Relaxed structures from a DFT study of these cases:
- Al vacancy in LiAl (Fd-3m)
- Li on Al's site in LiAl (Fd-3m)
- Al on Li's site in LiAl (Fd-3m)
- Li vacancy in LiAl (Fd-3m)
- interstitial Li in LiAl (Fd-3m)
- interstitial Al in LiAl (Fd-3m)

They can include metastable forms and reference structures, such as a clean host or a free molecule. Learned potentials proposed many of the starting structures, and made any amorphous part.

A periodic cell (Al127Li129), relaxed in r2SCAN:
256
Lattice="0 12.6885 12.6885 12.6885 0 12.6885 12.6885 12.6885 0" pbc="T T T"
Li 0.001 0.001 0.001
Li 3.165 3.165 0.012
Li 6.352 6.352 0.012
Li 9.516 9.516 0.001
Li 1.59 1.59 1.59
Li 4.758 4.758 1.588
Li 7.926 7.926 1.59
Li 11.102 11.102 1.594
Li 3.165 0.012 3.165
Li 0.012 3.165 3.165
Al 3.171 3.171 3.171
Li 6.276 3.24 3.24
Li 3.24 6.276 3.24
Al 6.346 6.346 3.171
Li 9.504 6.352 3.165
Li 6.352 9.504 3.165
Al 9.518 9.518 3.181
Li 12.686 9.518 3.173
Li 9.518 12.686 3.173
Al 12.687 12.687 3.181
Li 4.758 1.588 4.758
Li 1.588 4.758 4.758
Li 4.758 4.758 4.758
Li 7.928 4.758 4.758
Li 4.758 7.928 4.758
Al 7.922 7.922 4.75
Li 11.099 7.929 4.758
Li 7.929 11.099 4.758
Al 11.102 11.102 4.755
Li 14.276 11.106 4.758
Li 11.106 14.276 4.758
Al 14.283 14.283 4.75
Li 3.24 3.24 6.276
Al 6.346 3.171 6.346
Al 3.171 6.346 6.346
Li 6.276 6.276 6.276
Al 9.514 6.344 6.344
Li 12.686 6.343 6.343
Al 6.344 9.514 6.344
Li 9.508 9.508 6.334
Al 12.688 9.517 6.343
Li 15.862 9.519 6.343
Li 6.343 12.686 6.343
Al 9.517 12.688 6.343
Li 12.697 12.697 6.334
Al 15.861 12.691 6.344
Li 9.519 15.862 6.343
Al 12.691 15.861 6.344
Li 6.352 0.012 6.352
Li 9.504 3.165 6.352
Li 0.012 6.352 6.352
Li 3.165 9.504 6.352
Li 7.926 1.59 7.926
Li 4.758 4.758 7.928
Al 7.922 4.75 7.922
Li 11.099 4.758 7.929
Li 1.59 7.926 7.926
Al 4.75 7.922 7.922
Li 7.908 7.908 7.908
Al 11.101 7.929 7.929
Li 14.274 7.931 7.931
Li 4.758 11.099 7.929
Al 7.929 11.101 7.929
Li 11.102 11.102 7.927
Al 14.275 11.104 7.929
Li 17.447 11.106 7.929
Li 7.931 14.274 7.931
Al 11.104 14.275 7.929
Li 14.297 14.297 7.908
Al 17.454 14.283 7.922
Li 11.106 17.447 7.929
Al 14.283 17.454 7.922
Li 9.516 0.001 9.516
Li 6.352 3.165 9.504
Al 9.518 3.181 9.518
Li 12.686 3.173 9.518
Al 6.344 6.344 9.514
Li 9.508 6.334 9.508
Al 12.688 6.343 9.517
Li 15.862 6.343 9.519
Li 3.165 6.352 9.504
Li 0.001 9.516 9.516
Al 3.181 9.518 9.518
Li 6.334 9.508 9.508
Al 9.513 9.513 9.513
Li 12.689 9.516 9.516
Al 15.862 9.517 9.517
Li 19.032 9.518 9.518
Li 3.173 12.686 9.518
Al 6.343 12.688 9.517
Li 9.516 12.689 9.516
Al 12.692 12.692 9.513
Li 15.871 12.697 9.508
Al 19.024 12.687 9.518
Li 6.343 15.862 9.519
Al 9.517 15.862 9.517
Li 12.697 15.871 9.508
Al 15.861 15.861 9.514
Li 9.518 19.032 9.518
Al 12.687 19.024 9.518
Li 11.102 1.594 11.102
Li 7.929 4.758 11.099
Al 11.102 4.755 11.102
Li 14.276 4.758 11.106
Li 4.758 7.929 11.099
Al 7.929 7.929 11.101
Li 11.102 7.927 11.102
Al 14.275 7.929 11.104
Li 17.447 7.929 11.106
Li 1.594 11.102 11.102
Al 4.755 11.102 11.102
Li 7.927 11.102 11.102
Al 11.102 11.102 11.102
Li 14.277 11.102 11.102
Al 17.449 11.102 11.102
Li 20.611 11.102 11.102
Li 4.758 14.276 11.106
Al 7.929 14.275 11.104
Li 11.102 14.277 11.102
Al 14.275 14.275 11.101
Li 17.447 14.276 11.099
Al 20.618 14.275 11.101
Li 7.929 17.447 11.106
Al 11.102 17.449 11.102
Li 14.276 17.447 11.099
Al 17.447 17.447 11.099
Li 11.102 20.611 11.102
Al 14.275 20.618 11.101
Li 9.518 3.173 12.686
Al 12.687 3.181 12.687
Li 6.343 6.343 12.686
Al 9.517 6.343 12.688
Li 12.697 6.334 12.697
Al 15.861 6.344 12.691
Li 3.173 9.518 12.686
Al 6.343 9.517 12.688
Li 9.516 9.516 12.689
Al 12.692 9.513 12.692
Li 15.871 9.508 12.697
Al 19.024 9.518 12.687
Al 3.181 12.687 12.687
Li 6.334 12.697 12.697
Al 9.513 12.692 12.692
Li 12.689 12.689 12.689
Al 15.862 12.688 12.688
Li 19.032 12.686 12.686
Al 22.206 12.687 12.687
Al 6.344 15.861 12.691
Li 9.508 15.871 12.697
Al 12.688 15.862 12.688
Li 15.862 15.862 12.686
Al 19.032 15.861 12.689
Al 9.518 19.024 12.687
Li 12.686 19.032 12.686
Al 15.861 19.032 12.689
Al 12.687 22.206 12.687
Li 11.106 4.758 14.276
Al 14.283 4.75 14.283
Li 7.931 7.931 14.274
Al 11.104 7.929 14.275
Li 14.297 7.908 14.297
Al 17.454 7.922 14.283
Li 4.758 11.106 14.276
Al 7.929 11.104 14.275
Li 11.102 11.102 14.277
Al 14.275 11.101 14.275
Li 17.447 11.099 14.276
Al 20.618 11.101 14.275
Al 4.75 14.283 14.283
Li 7.908 14.297 14.297
Al 11.101 14.275 14.275
Li 14.274 14.274 14.274
Al 17.447 14.275 14.275
Li 20.618 14.275 14.275
Al 23.793 14.275 14.275
Li 11.099 17.447 14.276
Al 14.275 17.447 14.275
Li 17.447 17.447 14.274
Al 20.619 17.447 14.275
Al 7.922 17.454 14.283
Al 11.101 20.618 14.275
Li 14.275 20.618 14.275
Al 17.447 20.619 14.275
Al 14.275 23.793 14.275
Li 9.519 6.343 15.862
Al 12.691 6.344 15.861
Li 6.343 9.519 15.862
Al 9.517 9.517 15.862
Li 12.697 9.508 15.871
Al 15.861 9.514 15.861
Al 6.344 12.691 15.861
Li 9.508 12.697 15.871
Al 12.688 12.688 15.862
Li 15.862 12.686 15.862
Al 19.032 12.689 15.861
Al 9.514 15.861 15.861
Li 12.686 15.862 15.862
Al 15.861 15.861 15.861
Li 19.033 15.86 15.86
Al 22.204 15.861 15.861
Al 12.689 19.032 15.861
Li 15.86 19.033 15.86
Al 19.033 19.033 15.861
Al 15.861 22.204 15.861
Li 11.106 7.929 17.447
Li 7.929 11.106 17.447
Al 11.102 11.102 17.449
Li 14.276 11.099 17.447
Al 17.447 11.099 17.447
Li 11.099 14.276 17.447
Al 14.275 14.275 17.447
Li 17.447 14.274 17.447
Al 20.619 14.275 17.447
Al 11.099 17.447 17.447
Li 14.274 17.447 17.447
Al 17.447 17.447 17.447
Li 20.62 17.447 17.447
Al 23.795 17.447 17.447
Al 14.275 20.619 17.447
Li 17.447 20.62 17.447
Al 20.619 20.619 17.447
Al 17.447 23.795 17.447
Al 14.283 7.922 17.454
Al 7.922 14.283 17.454
Li 9.518 9.518 19.032
Al 12.687 9.518 19.024
Al 9.518 12.687 19.024
Li 12.686 12.686 19.032
Al 15.861 12.689 19.032
Al 12.689 15.861 19.032
Li 15.86 15.86 19.033
Al 19.033 15.861 19.033
Al 15.861 19.033 19.033
Li 19.033 19.033 19.033
Al 22.204 19.032 19.032
Al 19.032 22.204 19.032
Li 11.102 11.102 20.611
Al 14.275 11.101 20.618
Al 11.101 14.275 20.618
Li 14.275 14.275 20.618
Al 17.447 14.275 20.619
Al 14.275 17.447 20.619
Li 17.447 17.447 20.62
Al 20.619 17.447 20.619
Al 17.447 20.619 20.619
Li 20.618 20.618 20.618
Al 23.793 20.618 20.618
Al 20.618 23.793 20.618
Al 12.687 12.687 22.206
Al 15.861 15.861 22.204
Al 19.032 19.032 22.204
Al 22.206 22.206 22.206
Al 14.275 14.275 23.793
Al 17.447 17.447 23.795
Al 20.618 20.618 23.793
Al 23.791 23.791 23.791

A periodic cell (Al129Li127), relaxed in r2SCAN:
256
Lattice="0 12.6885 12.6885 12.6885 0 12.6885 12.6885 12.6885 0" pbc="T T T"
Li 6.343 6.343 0.001
Li 9.517 9.517 0.001
Al 1.586 1.586 1.586
Li 4.755 4.755 1.593
Li 7.93 7.93 1.588
Li 11.106 11.106 1.593
Al 3.163 3.163 3.163
Al 6.344 6.344 3.173
Li 9.517 6.344 3.172
Li 6.344 9.517 3.172
Al 9.517 9.517 3.173
Al 12.697 12.697 3.163
Li 4.755 1.593 4.755
Li 1.593 4.755 4.755
Al 4.765 4.765 4.765
Li 7.929 4.761 4.761
Li 4.761 7.929 4.761
Al 7.93 7.93 4.755
Li 11.1 7.932 4.761
Li 7.932 11.1 4.761
Al 11.096 11.096 4.765
Li 14.268 11.106 4.755
Li 11.106 14.268 4.755
Al 14.275 14.275 4.753
Li 6.343 0.001 6.343
Al 6.344 3.173 6.344
Li 9.517 3.172 6.344
Li 0.001 6.343 6.343
Al 3.173 6.344 6.344
Al 9.516 6.345 6.345
Li 12.688 6.344 6.344
Li 3.172 9.517 6.344
Al 6.345 9.516 6.345
Al 12.687 9.517 6.344
Li 15.859 9.517 6.343
Li 6.344 12.688 6.344
Al 9.517 12.687 6.344
Li 12.69 12.69 6.347
Al 15.857 12.692 6.346
Li 9.517 15.859 6.343
Al 12.692 15.857 6.346
Li 15.859 15.859 6.347
Li 6.351 6.351 6.351
Li 9.51 9.51 6.351
Li 7.93 1.588 7.93
Li 4.761 4.761 7.929
Al 7.93 4.755 7.93
Li 11.1 4.761 7.932
Li 1.588 7.93 7.93
Al 4.755 7.93 7.93
Li 7.93 7.93 7.93
Al 11.106 7.93 7.93
Li 14.272 7.93 7.93
Li 4.761 11.1 7.932
Al 7.93 11.106 7.93
Li 11.1 11.1 7.929
Al 14.274 11.102 7.929
Li 17.447 11.102 7.93
Li 7.93 14.272 7.93
Al 11.102 14.274 7.929
Li 14.275 14.275 7.943
Al 17.447 14.275 7.929
Li 11.102 17.447 7.93
Al 14.275 17.447 7.929
Li 9.517 0.001 9.517
Li 6.344 3.172 9.517
Al 9.517 3.173 9.517
Li 3.172 6.344 9.517
Al 6.345 6.345 9.516
Al 12.687 6.344 9.517
Li 15.859 6.343 9.517
Li 9.51 6.351 9.51
Li 0.001 9.517 9.517
Al 3.173 9.517 9.517
Li 6.351 9.51 9.51
Al 9.516 9.516 9.516
Li 12.688 9.517 9.517
Al 15.859 9.516 9.516
Li 19.033 9.516 9.516
Al 6.344 12.687 9.517
Li 9.517 12.688 9.517
Al 12.687 12.687 9.516
Li 15.863 12.686 9.517
Al 19.033 12.69 9.516
Li 6.343 15.859 9.517
Al 9.516 15.859 9.516
Li 12.686 15.863 9.517
Al 15.862 15.862 9.516
Li 9.516 19.033 9.516
Al 12.69 19.033 9.516
Li 11.106 1.593 11.106
Li 7.932 4.761 11.1
Al 11.096 4.765 11.096
Li 14.268 4.755 11.106
Li 4.761 7.932 11.1
Al 7.93 7.93 11.106
Li 11.1 7.929 11.1
Al 14.274 7.929 11.102
Li 17.447 7.93 11.102
Li 1.593 11.106 11.106
Al 4.765 11.096 11.096
Li 7.929 11.1 11.1
Al 11.103 11.103 11.103
Li 14.274 11.103 11.103
Al 17.448 11.102 11.102
Li 20.619 11.102 11.102
Li 4.755 14.268 11.106
Al 7.929 14.274 11.102
Li 11.103 14.274 11.103
Al 14.275 14.275 11.101
Li 17.446 14.275 11.103
Al 20.62 14.275 11.102
Li 7.93 17.447 11.102
Al 11.102 17.448 11.102
Li 14.275 17.446 11.103
Al 17.446 17.446 11.103
Li 11.102 20.619 11.102
Al 14.275 20.62 11.102
Al 12.697 3.163 12.697
Li 6.344 6.344 12.688
Al 9.517 6.344 12.687
Li 12.69 6.347 12.69
Al 15.857 6.346 12.692
Al 6.344 9.517 12.687
Li 9.517 9.517 12.688
Al 12.687 9.516 12.687
Li 15.863 9.517 12.686
Al 19.033 9.516 12.69
Al 3.163 12.697 12.697
Li 6.347 12.69 12.69
Al 9.516 12.687 12.687
Li 12.689 12.689 12.689
Al 15.861 12.688 12.688
Li 19.032 12.686 12.686
Al 22.203 12.692 12.692
Al 6.346 15.857 12.692
Li 9.517 15.863 12.686
Al 12.688 15.861 12.688
Li 15.86 15.86 12.689
Al 19.033 15.862 12.687
Li 22.202 15.859 12.69
Al 9.516 19.033 12.69
Li 12.686 19.032 12.686
Al 15.862 19.033 12.687
Al 12.692 22.203 12.692
Li 15.859 22.202 12.69
Li 11.106 4.755 14.268
Al 14.275 4.753 14.275
Li 7.93 7.93 14.272
Al 11.102 7.929 14.274
Li 14.275 7.943 14.275
Al 17.447 7.929 14.275
Li 4.755 11.106 14.268
Al 7.929 11.102 14.274
Li 11.103 11.103 14.274
Al 14.275 11.101 14.275
Li 17.446 11.103 14.275
Al 20.62 11.102 14.275
Al 4.753 14.275 14.275
Li 7.943 14.275 14.275
Al 11.101 14.275 14.275
Li 14.275 14.275 14.275
Al 17.448 14.275 14.275
Li 20.606 14.275 14.275
Al 23.796 14.275 14.275
Al 7.929 17.447 14.275
Li 11.103 17.446 14.275
Al 14.275 17.448 14.275
Li 17.446 17.446 14.274
Al 20.62 17.447 14.274
Al 11.102 20.62 14.275
Li 14.275 20.606 14.275
Al 17.447 20.62 14.274
Al 14.275 23.796 14.275
Li 9.517 6.343 15.859
Al 12.692 6.346 15.857
Li 15.859 6.347 15.859
Li 6.343 9.517 15.859
Al 9.516 9.516 15.859
Li 12.686 9.517 15.863
Al 15.862 9.516 15.862
Al 6.346 12.692 15.857
Li 9.517 12.686 15.863
Al 12.688 12.688 15.861
Li 15.86 12.689 15.86
Al 19.033 12.687 15.862
Li 22.202 12.69 15.859
Li 6.347 15.859 15.859
Al 9.516 15.862 15.862
Li 12.689 15.86 15.86
Al 15.861 15.861 15.861
Li 19.032 15.863 15.863
Al 22.203 15.857 15.857
Li 25.367 15.87 15.87
Al 12.687 19.033 15.862
Li 15.863 19.032 15.863
Al 19.033 19.033 15.859
Li 12.69 22.202 15.859
Al 15.857 22.203 15.857
Li 15.87 25.367 15.87
Li 11.102 7.93 17.447
Al 14.275 7.929 17.447
Li 7.93 11.102 17.447
Al 11.102 11.102 17.448
Li 14.275 11.103 17.446
Al 17.446 11.103 17.446
Al 7.929 14.275 17.447
Li 11.103 14.275 17.446
Al 14.275 14.275 17.448
Li 17.446 14.274 17.446
Al 20.62 14.274 17.447
Al 11.103 17.446 17.446
Li 14.274 17.446 17.446
Al 17.448 17.448 17.448
Li 20.619 17.447 17.447
Al 23.789 17.448 17.448
Al 14.274 20.62 17.447
Li 17.447 20.619 17.447
Al 20.619 20.619 17.446
Al 17.448 23.789 17.448
Li 9.516 9.516 19.033
Al 12.69 9.516 19.033
Al 9.516 12.69 19.033
Li 12.686 12.686 19.032
Al 15.862 12.687 19.033
Al 12.687 15.862 19.033
Li 15.863 15.863 19.032
Al 19.033 15.859 19.033
Al 15.859 19.033 19.033
Li 19.033 19.033 19.033
Al 22.205 19.033 19.033
Al 19.033 22.205 19.033
Li 11.102 11.102 20.619
Al 14.275 11.102 20.62
Al 11.102 14.275 20.62
Li 14.275 14.275 20.606
Al 17.447 14.274 20.62
Al 14.274 17.447 20.62
Li 17.447 17.447 20.619
Al 20.619 17.446 20.619
Al 17.446 20.619 20.619
Li 20.619 20.619 20.619
Al 23.792 20.619 20.619
Al 20.619 23.792 20.619
Al 12.692 12.692 22.203
Li 15.859 12.69 22.202
Li 12.69 15.859 22.202
Al 15.857 15.857 22.203
Al 19.033 19.033 22.205
Al 22.205 22.205 22.205
Al 14.275 14.275 23.796
Al 17.448 17.448 23.789
Al 20.619 20.619 23.792
Al 23.789 23.789 23.789
Li 15.87 15.87 25.367
Li 25.367 25.367 25.367
